Relaxed crystal structures

Ca7ZrN6 (Ibam), relaxed in r2SCAN:
{"group": "Ibam", "cell": {"a": 6.358, "b": 11.731, "c": 12.953}, "sites": [["Ca", "4a", 0, 0, 0.25], ["Ca", "8j", 0.2172, 0.0431, 0], ["Ca", "16k", 0.1125, 0.2724, 0.1217], ["Zr", "4b", 0.5, 0, 0.25], ["N", "8j", 0.1219, 0.8433, 0], ["N", "16k", 0.2004, 0.3914, 0.3286]]}

ZrNCl (Pmmn), relaxed in r2SCAN:
{"group": "Pmmn", "origin": 1, "cell": {"a": 4.127, "b": 3.544, "c": 8.436}, "sites": [["Zr", "2b", 0, 0.5, 0.1063], ["N", "2a", 0, 0, 0.9632], ["Cl", "2a", 0, 0, 0.3349]]}

ZrNF (Pmmn), relaxed in r2SCAN:
{"group": "Pmmn", "origin": 1, "cell": {"a": 4.062, "b": 3.417, "c": 5.628}, "sites": [["Zr", "2b", 0, 0.5, 0.171], ["N", "2a", 0, 0, 0.9411], ["F", "2a", 0, 0, 0.4254]]}

ZrNF (P21/m), relaxed in r2SCAN:
{"group": "P2_1/m", "cell": {"a": 4.078, "b": 3.537, "c": 5.617, "beta": 108.91}, "sites": [["Zr", "2e", 0.3286, 0.25, 0.1765], ["N", "2e", 0.766, 0.25, 0.0443], ["F", "2e", 0.7221, 0.25, 0.5521]]}

ZrNH (P21/m), relaxed in r2SCAN:
{"group": "P2_1/m", "cell": {"a": 4.158, "b": 3.52, "c": 5.346, "beta": 110.68}, "sites": [["Zr", "2e", 0.3347, 0.25, 0.1791], ["N", "2e", 0.7753, 0.25, 0.0649], ["H", "2e", 0.675, 0.25, 0.5652]]}
